Relaxed structures from a DFT study of these cases:
- an In vacancy with added H near the interface of amorphous Al2O3 on amorphous In3GaZn2O8
- an In vacancy near the interface of amorphous Al2O3 on amorphous In3GaZn2O8

They can include metastable forms and reference structures, such as a clean host or a free molecule. Learned potentials proposed many of the starting structures, and made any amorphous part.

A periodic cell (Al52Ga10In29O158Zn20, net moment 1 μB), relaxed in r2SCAN:
269
Lattice="11 0 0 0 11 0 0 0 26.1985" pbc="T T T"
O 0.355 10.127 0.2
In 8.29 3.517 0.313
O 7.522 9.463 0.254
In 2.533 3.764 0.634
O 5.564 7.12 0.623
Zn 6.91 0.225 0.848
Zn 3.561 0.394 0.785
O 9.238 5.196 0.993
Ga 5.724 5.232 1.071
In 3.486 7.471 1.112
In 9.397 9.172 1.092
O 5.94 3.187 1.168
O 1.339 7.779 1.177
O 3.843 5.224 1.442
In 0.095 6.074 1.412
Zn 0.033 2.454 1.601
O 9.159 2.277 1.703
O 3.274 9.72 1.74
O 3.275 2.076 1.94
Zn 1.335 9.771 1.958
O 1.024 3.996 2.283
O 9.434 7.523 2.393
O 5.838 0.156 2.463
O 8.829 10.591 2.548
O 0.85 0.827 2.583
Zn 8.453 5.756 2.682
In 5.301 2.164 2.841
O 6.524 5.633 2.784
O 3.943 7.307 3.174
Zn 4.091 5.227 3.44
Ga 10.291 0.134 3.527
Ga 2.313 1.586 3.498
Zn 8.837 2.8 3.503
O 0.575 6.544 3.604
O 0.218 9.478 3.618
In 4.274 9.515 3.574
O 7.142 2.042 3.973
O 9.425 4.559 4.024
Ga 10.201 7.762 4.085
In 7.247 10.762 4.15
O 6.146 8.98 4.224
O 3.583 0.455 4.287
O 4.706 3.587 4.263
In 0.64 4.47 4.325
Zn 2.315 7.164 4.302
O 10.062 1.605 4.576
In 6.394 6.933 4.556
O 2.627 5.323 4.841
O 1.769 2.621 4.929
O 8.534 7.17 4.979
O 2.888 8.806 5.196
Zn 1.129 9.566 5.383
O 8.927 10.248 5.454
In 6.314 2.959 5.676
O 6.841 5.088 5.81
O 10.844 8.129 5.88
O 6.39 0.554 6.016
Zn 4.335 0.547 6.071
In 8.963 5.072 6.059
O 4.987 6.953 6.126
In 3.173 3.932 6.212
O 0.104 4.913 6.321
In 9.205 1.099 6.416
Zn 1.148 1.683 6.581
O 4.537 2.404 6.667
In 8.897 8.476 6.742
O 8.139 3.012 6.764
O 1.078 10.744 6.871
Zn 0.387 6.633 7.091
In 3.846 8.325 7.088
Zn 5.776 5.688 7.342
O 10.552 2.131 7.574
O 4.314 10.325 7.616
O 9.342 6.503 7.661
O 7.142 8.792 7.727
O 2.15 2.874 7.781
O 1.763 7.852 7.889
In 6.447 10.801 8.013
O 4.201 4.755 8.074
O 8.453 0.485 8.337
Ga 0.969 9.573 8.261
In 4.07 2.64 8.754
In 8.076 2.566 8.827
O 10.213 9.256 8.846
O 6.098 1.849 8.955
In 0.453 3.135 9.136
Zn 8.602 5.678 9.242
O 6.542 5.9 9.161
O 4.406 7.953 9.165
In 6.587 8.027 9.591
O 9.387 3.955 9.7
Zn 2.213 7.601 9.868
O 1.89 9.729 9.869
O 3.502 1.066 9.997
In 4.071 10.034 9.959
In 9.424 0.064 10.15
In 4.583 5.529 10.098
O 6.201 10.05 10.095
O 10.975 1.398 10.343
O 1.901 3.866 10.409
O 8.518 7.298 10.414
Ga 10.175 8.132 10.37
O 0.457 6.913 10.617
Zn 1.704 0.598 10.651
O 4.681 3.482 10.709
O 8.069 1.64 10.87
Zn 6.018 1.859 10.936
O 3.097 6.484 11.1
O 9.978 9.594 11.553
Ga 3.095 2.992 11.666
O 6.038 6.78 11.741
In 9.299 2.934 11.892
In 1.448 5.426 11.908
Zn 8.193 6.398 12.115
O 3.844 9.759 12.081
O 2.182 1.515 12.297
O 10.897 4.021 12.425
O 8.034 4.59 12.54
O 5.357 1.511 12.693
O 2.986 4.288 12.931
O 5.703 6.944 13.034
Zn 5.17 10.654 13.016
O 10.062 1.404 13.292
O 8.568 7.844 13.337
Ga 9.961 9.117 13.341
Ga 0.914 1.418 13.591
In 2.556 9.158 13.558
O 0.592 8.327 13.744
Zn 4.114 5.477 13.857
O 0.877 5.67 14.065
O 3.398 7.327 14.102
Ga 5.815 2.402 14.205
O 5.739 4.231 14.243
Al 10.997 4.195 14.168
Al 7.614 4.349 14.249
O 7.677 2.533 14.423
O 1.41 10.847 14.394
O 6.214 10.21 14.547
In 6.997 8.253 14.586
O 0.907 2.829 14.778
O 9.451 10.02 14.861
O 9.444 4.53 14.973
Al 0.735 7.082 15.01
In 9.118 1.159 15.187
O 7.358 5.836 15.359
O 3.037 9.309 15.697
O 5.202 1.57 15.791
O 10.15 7.274 15.849
Al 3.591 7.571 15.932
O 4.027 5.722 16.009
Al 9.024 5.926 16.025
O 5.569 7.618 15.98
Al 6.07 0.009 16.142
Al 1.772 10.467 16.119
O 1.867 6.832 16.307
Al 9.711 8.987 16.308
O 2.918 3.436 16.438
Al 5.758 5.766 16.379
Al 1.222 2.602 16.554
O 8.016 8.516 16.593
O 7.715 0.425 16.68
O 10.342 2.017 16.718
Al 2.407 5.127 16.692
O 1.989 1.037 16.84
Al 4.49 2.821 16.923
O 0.282 9.678 16.901
O 0.56 4.271 17.089
O 5.755 4.093 17.188
O 5.464 9.844 17.339
Al 9.773 3.521 17.476
Al 6.5 8.255 17.484
O 8.873 5.094 17.558
O 8.026 2.83 17.875
O 3.843 7.745 17.891
O 6.607 6.354 17.964
Al 7.244 4.397 18.139
Al 7.867 1.154 18.3
O 2.583 10.219 18.266
O 4.208 1.915 18.396
Al 4.085 9.401 18.353
O 2.514 5.274 18.462
Al 0.828 9.589 18.641
Al 2.519 1.063 18.677
O 1.393 2.512 18.771
Al 2.676 6.939 18.936
Al 1.079 4.34 19.075
O 6.457 0.544 19.189
O 1.29 7.968 19.161
O 6.787 8.528 19.233
O 10.12 9.06 19.246
O 9.291 0.821 19.323
O 10.167 3.449 19.264
Al 10.856 1.798 19.536
O 0.002 5.715 19.496
O 0.744 0.16 19.566
Al 7.181 6.794 19.68
Al 5.042 1.504 19.937
O 7.471 4.714 19.893
Al 10.64 7.418 19.916
Al 9.4 5.021 20.019
O 8.887 6.795 20.049
O 4.521 9.362 20.152
Al 6.363 9.972 20.309
Al 9.459 10.314 20.258
O 3.327 0.871 20.399
O 3.404 6.779 20.538
O 5.855 2.83 20.927
O 1.826 4.272 20.877
O 5.898 6.387 20.861
O 7.957 10.175 21.09
O 0.412 1.877 21.276
Al 6.079 4.639 21.306
Al 4.791 7.761 21.291
O 5.538 0.355 21.412
Al 0.925 0.165 21.456
Al 3.763 10.475 21.495
Al 2.915 5.477 21.609
O 0.126 7.421 21.634
O 2.056 9.813 21.564
O 9.748 4.659 21.727
O 10.387 10.376 21.743
O 6.148 8.759 21.971
Al 1.36 3.07 22.079
O 4.332 4.563 22.194
Al 6.404 1.705 22.261
Al 1.682 8.139 22.397
Al 0.117 5.754 22.562
O 3.609 8.264 22.589
O 8.097 2.159 22.688
Al 7.546 9.502 22.667
O 7.132 4.784 22.819
O 1.897 6.298 22.785
Al 8.697 3.89 22.918
O 2.754 2.382 22.983
O 0.667 4.046 23.313
O 3.942 10.887 23.325
Al 10.448 9.979 23.446
O 0.973 0.405 23.453
Al 4.101 3.399 23.517
O 8.977 8.861 23.489
O 7.013 10.985 23.639
O 5.546 2.371 23.683
Al 2.613 0.853 23.889
O 0.738 8.79 23.875
O 10.073 5.949 23.968
O 4.994 6.398 24.078
Al 8.337 1.237 24.236
Al 6.538 5.716 24.236
Al 4.113 7.856 24.213
Al 5.36 10.744 24.387
Al 9.274 7.373 24.481
O 9.776 0.282 24.572
O 9.274 3.471 24.559
O 7.557 7.066 24.842
O 5.354 9.041 24.829
Al 10.979 4.031 24.918
O 3.977 3.395 25.297
Al 0.468 0.688 25.355
O 2.798 8.034 25.357
O 2.297 0.733 25.575
Al 5.647 2.583 25.61
O 6.558 4.56 25.577
Al 1.006 8.441 25.646
O 7.414 1.756 25.66
O 5.144 0.746 25.84
O 0.348 2.425 25.826
Al 6.537 8.166 25.83
O 10.238 7.84 25.87
O 1.024 5.013 25.978

A periodic cell (Al52Ga10In29O158Zn20, net moment 1 μB), relaxed in r2SCAN:
269
Lattice="11 0 0 0 11 0 0 0 26.1985" pbc="T T T"
O 7.521 9.463 0.244
O 0.355 10.124 0.2
In 8.295 3.52 0.311
In 2.529 3.771 0.621
O 5.572 7.116 0.63
Zn 3.562 0.398 0.787
Zn 6.92 0.221 0.866
O 9.231 5.202 1.007
Ga 5.721 5.226 1.075
In 3.492 7.473 1.113
In 9.392 9.171 1.087
O 5.93 3.186 1.17
O 1.341 7.779 1.185
O 3.837 5.23 1.433
In 0.087 6.08 1.418
Zn 0.027 2.495 1.588
O 9.159 2.289 1.714
O 3.263 9.723 1.735
O 3.258 2.092 1.929
Zn 1.326 9.761 1.962
O 1.015 4.026 2.289
O 9.395 7.538 2.402
O 5.818 0.162 2.464
O 8.796 10.606 2.525
O 0.834 0.847 2.553
Zn 8.433 5.766 2.689
In 5.28 2.171 2.842
O 6.505 5.626 2.797
O 3.923 7.313 3.182
Zn 4.057 5.234 3.429
Ga 10.276 0.166 3.466
Ga 2.284 1.608 3.482
Zn 8.813 2.808 3.514
O 0.532 6.568 3.615
O 0.177 9.5 3.608
In 4.251 9.527 3.573
O 7.116 2.054 3.97
O 9.396 4.566 4.038
Ga 10.149 7.779 4.098
O 6.118 8.984 4.219
In 7.223 10.767 4.151
O 3.55 0.471 4.261
O 4.676 3.6 4.259
In 0.602 4.494 4.332
Zn 2.279 7.183 4.292
O 10.033 1.589 4.57
In 6.349 6.935 4.557
O 2.593 5.342 4.827
O 1.73 2.632 4.918
O 8.486 7.167 4.99
O 2.834 8.831 5.186
Zn 1.068 9.579 5.381
O 8.854 10.228 5.483
In 6.292 2.97 5.678
O 6.796 5.101 5.852
O 10.78 8.145 5.892
Zn 4.295 0.559 6.039
O 6.338 0.559 5.995
In 8.925 5.07 6.078
O 4.96 6.998 6.144
In 3.149 3.937 6.176
O 0.066 4.936 6.334
In 9.212 1.074 6.418
Zn 1.116 1.701 6.584
O 4.504 2.41 6.639
O 8.127 3.003 6.737
In 8.819 8.464 6.765
O 0.952 10.762 6.866
Zn 0.333 6.653 7.105
In 3.787 8.362 7.082
Zn 5.761 5.759 7.377
O 10.517 2.166 7.579
O 4.252 10.369 7.591
O 9.265 6.501 7.691
O 2.121 2.902 7.759
O 7.087 8.794 7.794
O 1.699 7.874 7.896
O 4.172 4.763 8.015
In 6.414 10.825 7.985
O 8.435 0.485 8.328
Ga 0.882 9.579 8.254
In 4.055 2.633 8.712
In 8.088 2.573 8.808
O 6.091 1.897 8.914
O 10.14 9.25 8.881
In 0.43 3.188 9.119
O 4.307 8.033 9.159
Zn 8.505 5.713 9.294
O 6.415 5.967 9.265
O 9.352 3.996 9.689
In 6.482 8.1 9.678
Zn 2.192 7.678 9.899
O 1.81 9.778 9.85
In 3.989 10.114 9.917
O 3.398 1.128 9.965
In 4.416 5.481 10.011
O 6.11 10.199 10.051
In 9.399 0.067 10.155
O 10.909 1.462 10.349
O 1.888 3.948 10.372
Ga 10.116 8.132 10.414
O 8.454 7.298 10.5
Zn 1.621 0.616 10.66
O 4.644 3.474 10.675
O 0.448 6.96 10.655
O 8.065 1.645 10.853
Zn 6.011 1.789 10.888
O 3.103 6.539 11.12
Ga 3.055 2.999 11.619
O 9.96 9.608 11.589
In 9.321 2.921 11.874
In 1.437 5.462 11.92
O 6.064 8.294 11.947
O 3.758 9.849 12.035
Zn 8.276 6.396 12.233
O 2.134 1.548 12.273
O 10.898 4.038 12.42
O 8.045 4.576 12.54
O 5.418 1.406 12.651
O 6.251 7.248 12.753
O 2.974 4.293 12.895
Zn 5.294 10.5 12.903
O 10.074 1.404 13.304
Ga 10.053 9.131 13.379
O 8.759 7.774 13.478
Ga 0.928 1.401 13.613
In 2.634 9.111 13.561
O 0.671 8.311 13.779
Zn 4.104 5.417 13.896
Ga 5.823 2.35 14.143
O 0.894 5.663 14.08
O 3.594 7.31 14.082
Al 0.013 4.183 14.164
O 5.735 4.193 14.177
Al 7.612 4.317 14.243
O 7.677 2.512 14.426
O 1.439 10.827 14.387
O 6.255 10.176 14.536
In 7.099 8.256 14.632
O 0.931 2.825 14.781
O 9.499 10.014 14.898
O 9.461 4.508 14.973
Al 0.749 7.064 15.044
In 9.13 1.153 15.196
O 7.371 5.803 15.358
O 3.076 9.284 15.687
O 5.217 1.554 15.76
O 10.191 7.248 15.914
Al 3.662 7.554 15.917
O 4.077 5.702 16.025
Al 9.047 5.902 16.022
O 5.63 7.612 16.008
Al 1.81 10.45 16.107
Al 6.083 10.995 16.116
O 1.931 6.819 16.29
Al 9.759 8.972 16.344
O 2.95 3.427 16.432
Al 5.8 5.771 16.411
Al 1.251 2.592 16.556
O 8.064 8.511 16.635
O 7.724 0.417 16.676
O 10.37 2.005 16.723
Al 2.448 5.116 16.7
O 2.021 1.024 16.83
Al 4.528 2.806 16.902
O 0.334 9.661 16.907
O 0.589 4.261 17.096
O 5.794 4.078 17.183
O 5.493 9.843 17.341
Al 9.8 3.506 17.48
Al 6.534 8.258 17.503
O 8.895 5.075 17.559
O 8.055 2.811 17.886
O 3.883 7.735 17.896
O 6.642 6.339 17.985
Al 7.273 4.377 18.149
Al 7.886 1.134 18.299
O 2.618 10.21 18.265
O 4.245 1.905 18.382
Al 4.119 9.392 18.356
O 2.541 5.265 18.468
Al 0.867 9.578 18.644
Al 2.554 1.056 18.665
O 1.421 2.498 18.765
Al 2.71 6.931 18.936
Al 1.102 4.329 19.072
O 6.483 0.531 19.2
O 1.321 7.956 19.164
O 6.811 8.52 19.25
O 10.148 9.047 19.237
O 9.315 0.8 19.318
O 10.196 3.436 19.268
Al 10.881 1.781 19.529
O 0.025 5.703 19.499
O 0.771 0.147 19.566
Al 7.207 6.784 19.693
Al 5.068 1.496 19.931
O 7.497 4.699 19.903
Al 10.666 7.407 19.913
Al 9.424 5.008 20.023
O 8.913 6.784 20.054
O 4.544 9.354 20.16
Al 6.384 9.965 20.322
Al 9.479 10.295 20.256
O 3.356 0.866 20.389
O 3.431 6.769 20.54
O 5.871 2.823 20.926
O 1.846 4.261 20.876
O 5.922 6.379 20.87
O 7.979 10.164 21.099
O 0.43 1.865 21.272
Al 6.096 4.63 21.309
Al 4.811 7.753 21.298
O 5.557 0.348 21.42
Al 0.94 0.154 21.451
Al 3.784 10.474 21.494
Al 2.933 5.468 21.608
O 0.146 7.414 21.633
O 2.078 9.81 21.567
O 9.762 4.652 21.735
O 10.408 10.36 21.74
O 6.166 8.751 21.983
Al 1.373 3.061 22.077
O 4.348 4.554 22.195
Al 6.413 1.702 22.263
Al 1.7 8.132 22.399
Al 0.137 5.749 22.56
O 3.623 8.254 22.592
O 8.107 2.146 22.699
Al 7.565 9.492 22.676
O 7.144 4.773 22.823
O 1.915 6.29 22.783
Al 8.706 3.876 22.918
O 2.765 2.369 22.98
O 0.684 4.041 23.311
O 3.953 10.88 23.327
Al 10.468 9.979 23.448
O 0.978 0.395 23.456
Al 4.11 3.388 23.515
O 8.997 8.856 23.496
O 5.557 2.364 23.686
O 7.022 10.969 23.651
Al 2.619 0.842 23.89
O 0.751 8.782 23.879
O 10.108 5.949 23.977
O 5.005 6.39 24.084
Al 8.333 1.215 24.244
Al 6.55 5.707 24.239
Al 4.119 7.845 24.217
Al 5.367 10.734 24.395
Al 9.29 7.366 24.485
O 9.784 0.28 24.575
O 9.28 3.49 24.563
O 7.57 7.059 24.841
O 5.354 9.031 24.836
Al 10.982 4.053 24.909
O 3.982 3.392 25.294
Al 0.472 0.693 25.36
O 2.803 8.023 25.361
O 2.299 0.732 25.576
Al 5.649 2.576 25.614
O 6.564 4.556 25.582
O 7.421 1.753 25.668
Al 1.012 8.435 25.65
O 5.148 0.742 25.843
O 0.354 2.437 25.821
Al 6.542 8.157 25.829
O 10.246 7.83 25.881
O 1.024 5.024 25.981

A periodic cell (Al52Ga10In29O158Zn20, net moment 1 μB), relaxed in r2SCAN:
269
Lattice="11 0 0 0 11 0 0 0 26.1985" pbc="T T T"
O 7.539 9.489 0.23
O 0.327 10.073 0.203
In 8.224 3.542 0.401
O 5.529 7.164 0.608
In 2.546 3.762 0.658
Zn 3.592 0.368 0.787
Zn 6.998 0.263 0.858
O 9.213 5.204 1.01
Ga 5.714 5.276 1.065
In 3.459 7.477 1.118
In 9.395 9.126 1.071
O 5.959 3.205 1.159
O 1.31 7.743 1.158
O 3.837 5.238 1.427
In 0.085 6.035 1.429
Zn 0.036 2.428 1.644
O 9.163 2.268 1.712
O 3.259 9.702 1.744
O 3.269 2.064 1.916
Zn 1.325 9.741 1.965
O 1.014 3.999 2.276
O 5.853 0.158 2.424
O 9.433 7.511 2.388
O 8.817 10.575 2.515
O 0.855 0.803 2.579
Zn 8.443 5.764 2.717
In 5.306 2.15 2.821
O 6.515 5.66 2.761
O 3.914 7.292 3.174
Zn 4.085 5.225 3.441
Ga 10.277 0.11 3.505
Ga 2.323 1.575 3.492
Zn 8.836 2.78 3.526
O 0.554 6.531 3.612
O 0.198 9.458 3.605
In 4.249 9.498 3.589
O 7.138 2.026 3.971
O 9.416 4.545 4.029
Ga 10.175 7.753 4.098
In 7.227 10.749 4.146
O 4.711 3.581 4.207
O 6.128 8.969 4.202
O 3.609 0.461 4.267
In 0.631 4.456 4.336
Zn 2.296 7.152 4.32
O 10.044 1.563 4.568
In 6.372 6.926 4.567
O 2.616 5.309 4.832
O 1.757 2.613 4.903
O 8.508 7.16 4.974
O 2.865 8.81 5.183
Zn 1.093 9.544 5.378
O 8.884 10.204 5.46
In 6.293 2.984 5.65
O 6.812 5.095 5.785
O 10.808 8.12 5.88
O 6.381 0.535 6.018
Zn 4.334 0.593 6.067
In 8.939 5.056 6.069
O 4.947 6.966 6.115
In 3.126 3.979 6.272
O 0.1 4.887 6.33
In 9.151 1.069 6.402
Zn 1.141 1.643 6.534
O 4.525 2.45 6.645
O 8.118 3.008 6.749
In 8.851 8.451 6.787
O 1.069 10.717 6.857
Zn 0.368 6.62 7.09
In 3.829 8.357 7.085
Zn 5.702 5.68 7.337
O 10.54 2.074 7.518
O 9.353 6.486 7.642
O 4.272 10.381 7.61
O 2.129 2.826 7.754
O 7.112 8.751 7.841
O 1.746 7.84 7.858
In 6.414 10.761 8.025
O 4.134 4.776 8.103
Ga 0.942 9.541 8.244
O 8.412 0.473 8.326
In 8.014 2.559 8.814
In 4.072 2.705 8.75
O 10.187 9.232 8.835
O 6.052 1.816 8.931
O 6.587 5.784 9.042
In 0.413 3.09 9.069
Zn 8.576 5.668 9.222
O 4.305 8.052 9.153
O 9.377 3.919 9.662
In 6.502 7.989 9.733
Zn 2.344 7.498 9.793
O 1.85 9.78 9.833
In 3.997 10.115 9.924
In 9.374 0.009 10.126
O 3.412 1.19 10.063
O 6.113 10.106 10.144
O 10.872 1.408 10.347
Ga 10.194 8.063 10.346
O 1.874 3.732 10.373
In 4.822 5.483 10.355
O 8.559 7.25 10.406
Zn 1.576 0.564 10.633
O 0.544 6.908 10.554
O 4.739 3.414 10.759
O 8.046 1.605 10.854
Zn 6.02 1.739 10.924
O 3.125 6.364 11.088
Ga 3.086 2.785 11.542
O 6.059 6.827 11.47
O 9.968 9.545 11.54
In 9.31 2.923 11.812
In 1.467 5.328 11.787
Zn 7.851 6.354 12.044
O 3.694 9.884 12.047
O 2.113 1.381 12.309
O 10.883 4.028 12.4
O 8.018 4.514 12.552
O 5.423 1.338 12.701
O 2.909 4.077 12.861
Zn 5.209 10.454 12.98
O 10.038 1.411 13.288
Ga 9.878 9.032 13.302
O 8.506 7.75 13.361
O 5.077 7.937 13.365
In 2.398 9.4 13.497
Ga 0.866 1.448 13.594
O 0.592 8.332 13.712
O 3.887 7.62 13.934
O 0.955 5.662 14.029
Al 10.997 4.224 14.127
Ga 5.926 2.198 14.199
Al 7.628 4.274 14.25
Zn 3.977 4.725 14.168
O 5.763 4.028 14.259
O 7.736 2.474 14.511
O 1.32 10.91 14.509
In 6.962 8.237 14.6
O 6.261 10.227 14.582
O 0.906 2.866 14.764
O 9.45 9.966 14.837
O 9.458 4.549 14.976
Al 0.702 7.073 14.954
In 9.175 1.101 15.196
O 7.309 5.791 15.343
O 3.016 9.284 15.6
O 5.247 1.53 15.845
O 10.168 7.259 15.839
O 4.052 5.74 15.876
Al 8.987 5.947 15.998
Al 3.671 7.621 15.981
O 1.956 6.873 16.144
O 5.579 7.625 16.078
Al 1.806 10.475 16.194
Al 6.122 10.988 16.186
O 2.981 3.481 16.348
Al 9.727 8.976 16.298
Al 5.774 5.788 16.412
Al 1.242 2.622 16.523
O 8.048 8.459 16.609
O 7.78 0.375 16.717
O 10.385 2.031 16.718
Al 2.373 5.152 16.658
O 2.044 1.083 16.841
Al 4.524 2.812 16.923
O 0.284 9.682 16.914
O 0.617 4.311 17.038
O 5.741 4.125 17.207
Al 9.775 3.538 17.428
O 5.478 9.83 17.368
O 8.874 5.11 17.538
Al 6.548 8.258 17.529
O 8.032 2.84 17.849
O 3.816 7.753 17.89
O 6.622 6.355 17.993
Al 7.251 4.405 18.146
O 2.594 10.217 18.18
Al 7.89 1.167 18.307
O 4.219 1.961 18.418
O 2.527 5.312 18.42
Al 4.098 9.405 18.382
Al 0.824 9.605 18.649
Al 2.534 1.092 18.681
O 1.425 2.556 18.758
Al 2.681 6.95 18.977
Al 1.095 4.364 19.065
O 6.467 0.563 19.175
O 10.196 3.474 19.204
O 1.303 7.99 19.16
O 9.319 0.844 19.324
O 6.806 8.53 19.267
O 10.13 9.084 19.26
O 0.02 5.747 19.442
O 0.796 0.195 19.532
Al 10.88 1.824 19.51
Al 7.192 6.786 19.713
O 7.49 4.724 19.893
Al 10.642 7.434 19.912
Al 5.066 1.528 19.959
Al 9.423 5.028 19.974
O 8.905 6.801 20.041
O 4.518 9.358 20.156
Al 6.363 9.99 20.32
Al 9.453 10.338 20.263
O 3.336 0.87 20.383
O 3.407 6.78 20.565
O 1.819 4.306 20.887
O 5.903 6.387 20.88
O 5.883 2.832 20.96
O 7.955 10.216 21.09
O 0.429 1.897 21.248
Al 6.1 4.631 21.337
Al 4.806 7.762 21.329
O 5.543 0.368 21.393
Al 0.941 0.187 21.451
O 2.058 9.821 21.539
Al 3.772 10.488 21.495
O 9.819 4.635 21.648
O 0.128 7.43 21.624
Al 2.912 5.491 21.653
O 10.399 10.401 21.726
O 6.152 8.789 21.977
Al 1.339 3.095 22.083
O 4.332 4.569 22.209
Al 6.475 1.683 22.313
Al 1.673 8.159 22.399
Al 0.082 5.762 22.543
O 3.595 8.285 22.592
O 8.137 2.291 22.693
Al 7.528 9.583 22.683
O 7.151 4.855 22.836
O 1.86 6.303 22.812
O 2.732 2.408 22.997
Al 8.782 4.088 22.98
O 0.616 4.044 23.337
O 3.952 10.917 23.304
O 0.985 0.417 23.424
Al 10.431 10.013 23.433
Al 4.105 3.397 23.523
O 8.957 8.91 23.482
O 6.992 0.092 23.576
O 5.553 2.392 23.691
O 9.787 5.894 23.78
Al 2.616 0.858 23.884
O 0.717 8.809 23.861
O 4.965 6.44 24.046
Al 6.509 5.767 24.24
Al 4.104 7.906 24.224
Al 8.51 1.511 24.273
Al 9.207 7.386 24.431
Al 5.377 10.806 24.374
O 9.804 0.332 24.568
O 9.31 3.36 24.601
O 7.508 7.124 24.842
O 5.345 9.097 24.821
Al 0.04 3.85 24.973
O 3.968 3.394 25.302
Al 0.498 0.614 25.377
O 2.777 8.045 25.352
O 2.315 0.624 25.56
Al 5.646 2.584 25.608
O 6.549 4.614 25.579
Al 0.983 8.41 25.631
O 7.429 1.792 25.665
O 5.149 0.775 25.839
O 10.229 7.775 25.802
Al 6.51 8.222 25.838
O 0.419 2.334 25.872
O 0.987 4.961 25.967
